Relaxed structures: Fm-3m NaCl(100) on C2/m AlNbO4(001)

3 cells of NaCl(100) on 2 of AlNbO4(001), with [011] along [010]; the film is strained by +2.8% and −4.3% in the plane and +0.4% along its normal. The learned potential PET-MAD placed the film on the substrate, for up to three pairs of terminations. DFT then relaxed up to 6 Å on each side of the interface, with the rest of the substrate held and the rest of the film rigid, and the same atoms of each slab alone.

The interface (12 Al, 21 Cl, 21 Na, 12 Nb and 48 O atoms), relaxed in r2SCAN+rVV10:
114
Lattice="3.7549 0 0 0 12.1071 0 0 0 50.4" pbc="T T F"
O 1.876 2.042 7.007
O 3.754 8.096 7.007
O 0 4.274 7.14
O 1.877 10.327 7.14
O 1.878 5.829 7.263
O 0 11.882 7.263
Al 1.878 3.841 7.388
Al 0.001 9.894 7.388
Nb 1.877 0.303 7.654
Nb 3.754 6.357 7.654
O 1.876 3.739 9.177
O 3.754 9.792 9.177
O 1.876 0.436 9.443
O 3.754 6.489 9.443
Nb 1.875 3.883 10.96
Nb 3.752 9.937 10.96
O 3.753 4.408 11.159
O 1.876 10.462 11.159
Al 1.877 0.291 11.293
Al 0 6.345 11.293
O 1.876 2.115 11.548
O 1.878 6.001 11.516
O 3.754 8.168 11.548
O 0.001 12.054 11.516
O 1.877 4.049 13.243
O 0 10.102 13.243
O 1.877 0.173 13.274
O 0 6.227 13.274
Al 1.877 5.876 13.484
Al 0 11.929 13.484
O 0 1.758 13.652
O 1.877 7.811 13.652
Nb 1.877 2.283 13.859
Nb 0 8.337 13.859
O 1.877 5.721 15.311
O 0 11.775 15.311
O 1.877 2.424 15.646
O 0 8.478 15.646
Nb 1.877 5.863 17.098
Nb 0 11.916 17.098
O 1.877 0.335 17.305
O 0 6.388 17.305
Al 1.877 2.27 17.473
Al 0 8.323 17.473
O 0 1.919 17.683
O 1.877 4.097 17.714
O 1.877 7.973 17.683
O 0 10.15 17.714
O 1.877 2.154 19.436
O 1.877 6.035 19.432
O 0 12.089 19.371
O 3.754 8.195 19.455
Al 3.754 1.809 19.639
Al 1.877 7.849 19.702
O 0 3.742 19.811
O 1.877 9.779 19.796
Nb 1.878 4.263 20.036
Nb 0 10.316 19.961
O 0 1.636 21.462
O 1.878 7.732 21.575
O 0 10.49 21.735
O 1.878 4.385 21.82
Nb 0.001 1.787 23.242
Nb 1.878 7.874 23.368
Al 0.001 10.393 23.503
O 1.878 2.278 23.651
Al 1.878 4.258 23.657
O 0.001 8.415 23.7
O 0.001 3.844 23.807
O 1.878 9.979 23.752
O 0.001 0.065 23.923
O 1.878 6.095 23.996
Na 0.005 6.041 26.094
Cl 1.881 3.998 26.453
Cl 1.883 8.116 26.484
Cl 1.884 0.018 26.781
Na 0.006 1.975 26.781
Na 0.007 10.15 26.8
Cl 0.003 6.062 29.31
Na 1.881 4.101 29.371
Na 1.881 8.032 29.367
Na 1.881 0.018 29.477
Cl 0.003 2.077 29.465
Cl 0.003 10.065 29.475
Cl 1.88 0.016 32.212
Na 0.003 2.033 32.212
Cl 1.88 4.051 32.212
Na 0.003 6.069 32.212
Cl 1.88 8.087 32.212
Na 0.003 10.105 32.212
Na 1.88 0.016 35
Cl 0.003 2.033 35
Na 1.88 4.051 35
Cl 0.003 6.069 35
Na 1.88 8.087 35
Cl 0.003 10.105 35
Cl 1.88 0.016 37.788
Na 0.003 2.033 37.788
Cl 1.88 4.051 37.788
Na 0.003 6.069 37.788
Cl 1.88 8.087 37.788
Na 0.003 10.105 37.788
Na 1.892 0.019 40.591
Cl 0.007 2.033 40.562
Na 1.892 4.055 40.591
Cl 0.007 6.068 40.562
Na 1.892 8.091 40.591
Cl 0.007 10.104 40.562
Na 0.007 2.031 43.305
Na 0.007 6.067 43.305
Na 0.007 10.103 43.305
Cl 1.884 0.012 43.414
Cl 1.884 4.048 43.414
Cl 1.884 8.083 43.414

The strained slab of Fm-3m NaCl(100) alone (21 Cl and 21 Na atoms), relaxed in r2SCAN+rVV10:
42
Lattice="3.7549 0 0 0 12.1071 0 0 0 30.24" pbc="T T F"
Cl 1.882 0.016 6.71
Cl 1.882 4.054 6.713
Cl 1.883 8.084 6.714
Na 0.005 2.034 6.82
Na 0.006 6.068 6.824
Na 0.006 10.105 6.823
Na 1.881 0.018 9.521
Na 1.881 4.057 9.521
Na 1.881 8.084 9.52
Cl 0.003 2.036 9.556
Cl 0.003 6.071 9.56
Cl 0.004 10.106 9.557
Cl 1.879 0.021 12.328
Na 0.001 2.039 12.328
Cl 1.879 4.056 12.328
Na 0.001 6.074 12.328
Cl 1.879 8.092 12.328
Na 0.001 10.11 12.328
Na 1.879 0.021 15.116
Cl 0.001 2.039 15.116
Na 1.879 4.056 15.116
Cl 0.001 6.074 15.116
Na 1.879 8.092 15.116
Cl 0.001 10.11 15.116
Cl 1.879 0.021 17.903
Na 0.001 2.039 17.903
Cl 1.879 4.056 17.903
Na 0.001 6.074 17.903
Cl 1.879 8.092 17.903
Na 0.001 10.11 17.903
Na 1.89 0.025 20.707
Cl 0.005 2.038 20.677
Na 1.89 4.06 20.707
Cl 0.005 6.073 20.677
Na 1.89 8.096 20.707
Cl 0.005 10.109 20.677
Na 0.005 2.036 23.421
Na 0.005 6.072 23.421
Na 0.005 10.108 23.421
Cl 1.882 0.017 23.53
Cl 1.882 4.053 23.53
Cl 1.882 8.088 23.53
